Relaxed structures: Pnnm CaCl2(010) on I4/mcm Ba3SiO5(112)

3 cells of CaCl2(010) on 1 of Ba3SiO5(112), with [101] along [11-1]; the film is strained by +3.7% and −2.4% in the plane and −0.5% along its normal. The learned potential PET-MAD placed the film on the substrate, for up to three pairs of terminations. DFT then relaxed up to 6 Å on each side of the interface, with the rest of the substrate held and the rest of the film rigid, and the same atoms of each slab alone.

The interface (30 Ba, 18 Ca, 36 Cl, 50 O and 10 Si atoms), relaxed in r2SCAN+rVV10:
144
Lattice="7.6082 0 0 0 10.2555 0 0 0 51.2" pbc="T T F"
Ba 6.885 0.659 6.673
Ba 4.019 5.112 6.83
O 4.858 2.615 6.869
Ba 0.96 7.552 7.812
O 6.074 8.958 7.778
O 6.083 6.344 7.927
O 3.689 7.572 7.946
O 1.148 0.052 8.132
O 1.861 5.057 8.088
Si 5.233 2.584 8.448
Si 5.267 7.684 8.379
O 6.857 2.461 8.632
Ba 1.876 2.54 8.715
O 4.534 1.314 9.207
O 4.634 3.926 9.176
O 5.251 7.791 10.022
Ba 3.133 9.604 10.068
Ba 6.911 5.059 10.214
Ba 3.138 5.839 10.285
Ba 6.909 10.253 10.291
O 0.89 7.673 10.454
O 1.75 1.252 11.411
O 1.756 3.869 11.407
Ba 4.349 2.553 11.635
O 7.036 2.576 11.821
O 4.848 0 12.102
Si 1.044 2.564 12.102
O 4.848 5.128 12.102
Si 1.044 7.692 12.102
O 2.656 7.692 12.41
Ba 5.32 7.692 12.619
O 0.318 6.378 12.766
O 0.318 9.005 12.766
O 1.203 2.564 13.736
Ba 2.772 0 13.997
Ba 6.576 0.7 13.997
Ba 6.576 4.428 13.997
Ba 2.772 5.128 13.997
O 4.342 2.564 14.257
O 5.227 6.378 15.228
O 5.227 9.005 15.228
Ba 0.225 7.692 15.374
O 2.888 7.692 15.583
O 0.696 0 15.891
Si 4.5 2.564 15.891
O 0.696 5.128 15.891
Si 4.5 7.692 15.891
O 6.112 2.564 16.198
Ba 1.168 2.564 16.407
O 3.773 1.25 16.554
O 3.773 3.877 16.554
O 4.659 7.692 17.524
Ba 6.228 0 17.785
Ba 6.228 5.128 17.785
Ba 2.424 5.827 17.785
Ba 2.424 9.556 17.785
O 0.19 7.692 18.045
O 1.075 1.25 19.016
O 1.075 3.877 19.016
Ba 3.681 2.564 19.162
O 6.344 2.564 19.371
O 4.218 0.011 19.569
Si 0.35 2.572 19.685
O 4.107 5.102 19.709
Si 0.335 7.685 19.676
O 1.942 7.676 20.008
Ba 4.649 7.732 20.165
O 7.209 6.38 20.347
O 7.226 8.987 20.358
O 0.514 2.621 21.32
Ba 2.091 10.22 21.419
Ba 5.831 4.393 21.494
Ba 2.027 5.266 21.617
Ba 5.957 0.704 21.696
O 3.662 1.986 22.03
O 4.475 9.103 22.6
O 4.532 6.517 22.726
Ba 7.21 7.706 22.958
O 2.251 7.84 23.31
O 0.363 0.062 23.409
O 7.329 5.171 23.433
Si 3.875 7.848 23.425
Si 3.804 2.553 23.551
O 3.084 4.008 23.596
O 5.4 2.758 23.855
Ba 0.506 2.766 24.011
O 3.072 1.641 24.75
Ba 5.131 5.216 24.848
O 4.362 7.907 25.014
Ba 1.809 9.618 25.159
Cl 0.084 7.248 26.185
Cl 6.037 0.794 26.374
Cl 2.684 4.544 26.62
Ca 3.646 1.995 26.869
Ca 5.352 8.536 26.876
Ca 0.482 5.144 27.879
Cl 3.159 9.693 28.148
Cl 0.746 2.495 28.239
Cl 5.484 5.958 28.177
Cl 4.571 2.679 29.398
Cl 7.056 9.316 29.364
Cl 1.964 6.136 29.737
Ca 6.913 1.622 30.349
Ca 4.427 5.183 30.531
Ca 1.883 8.721 30.456
Cl 1.744 0.903 31.516
Cl 6.816 4.322 31.516
Cl 4.28 7.74 31.516
Cl 5.55 0.903 32.604
Cl 3.014 4.321 32.604
Cl 0.478 7.74 32.604
Ca 3.151 1.8 33.668
Ca 0.615 5.218 33.668
Ca 5.687 8.637 33.668
Cl 0.748 2.694 34.732
Cl 5.821 6.113 34.732
Cl 3.285 9.531 34.732
Cl 4.552 2.692 35.827
Cl 2.016 6.111 35.827
Cl 7.088 9.53 35.827
Ca 6.954 1.798 36.89
Ca 4.418 5.217 36.89
Ca 1.882 8.636 36.89
Cl 1.744 0.903 37.956
Cl 6.816 4.322 37.956
Cl 4.28 7.74 37.956
Cl 5.55 0.903 39.043
Cl 3.014 4.321 39.043
Cl 0.478 7.74 39.043
Ca 3.159 1.796 40.097
Ca 0.623 5.214 40.097
Ca 5.695 8.633 40.097
Cl 0.715 2.651 41.093
Cl 5.787 6.069 41.093
Cl 3.251 9.488 41.093
Cl 4.47 2.628 42.32
Cl 1.934 6.046 42.32
Cl 7.006 9.465 42.32
Ca 6.997 1.841 43.291
Ca 4.461 5.259 43.291
Ca 1.925 8.678 43.291
Cl 1.478 0.74 44.547
Cl 6.55 4.159 44.547
Cl 4.014 7.577 44.547

The strained slab of Pnnm CaCl2(010) alone (18 Ca and 36 Cl atoms), relaxed in r2SCAN+rVV10:
54
Lattice="7.6082 0 0 0 10.2555 0 0 0 32" pbc="T T F"
Cl 5.303 0.752 6.732
Cl 2.767 4.17 6.732
Cl 0.23 7.589 6.732
Ca 3.21 1.851 7.988
Ca 0.674 5.269 7.988
Ca 5.746 8.688 7.988
Cl 0.679 2.638 8.957
Cl 5.751 6.057 8.957
Cl 3.215 9.475 8.957
Cl 4.533 2.659 10.188
Cl 1.997 6.078 10.188
Cl 7.069 9.496 10.188
Ca 6.977 1.806 11.179
Ca 4.441 5.224 11.179
Ca 1.905 8.643 11.179
Cl 1.761 0.912 12.237
Cl 6.833 4.331 12.237
Cl 4.297 7.75 12.237
Cl 5.567 0.912 13.324
Cl 3.031 4.331 13.324
Cl 0.495 7.749 13.324
Ca 3.167 1.809 14.389
Ca 0.631 5.228 14.389
Ca 5.704 8.646 14.389
Cl 0.765 2.704 15.453
Cl 5.837 6.122 15.453
Cl 3.301 9.541 15.453
Cl 4.569 2.702 16.547
Cl 2.032 6.12 16.547
Cl 7.104 9.539 16.547
Ca 6.971 1.808 17.61
Ca 4.435 5.226 17.61
Ca 1.898 8.645 17.61
Cl 1.761 0.912 18.676
Cl 6.833 4.331 18.676
Cl 4.297 7.75 18.676
Cl 5.567 0.912 19.764
Cl 3.031 4.331 19.764
Cl 0.495 7.749 19.764
Ca 3.175 1.805 20.817
Ca 0.639 5.224 20.817
Ca 5.711 8.642 20.817
Cl 0.732 2.66 21.814
Cl 5.804 6.079 21.814
Cl 3.268 9.497 21.814
Cl 4.487 2.637 23.04
Cl 1.951 6.056 23.04
Cl 7.023 9.474 23.04
Ca 7.014 1.85 24.011
Ca 4.478 5.269 24.011
Ca 1.942 8.687 24.011
Cl 1.495 0.75 25.268
Cl 6.567 4.168 25.268
Cl 4.031 7.587 25.268
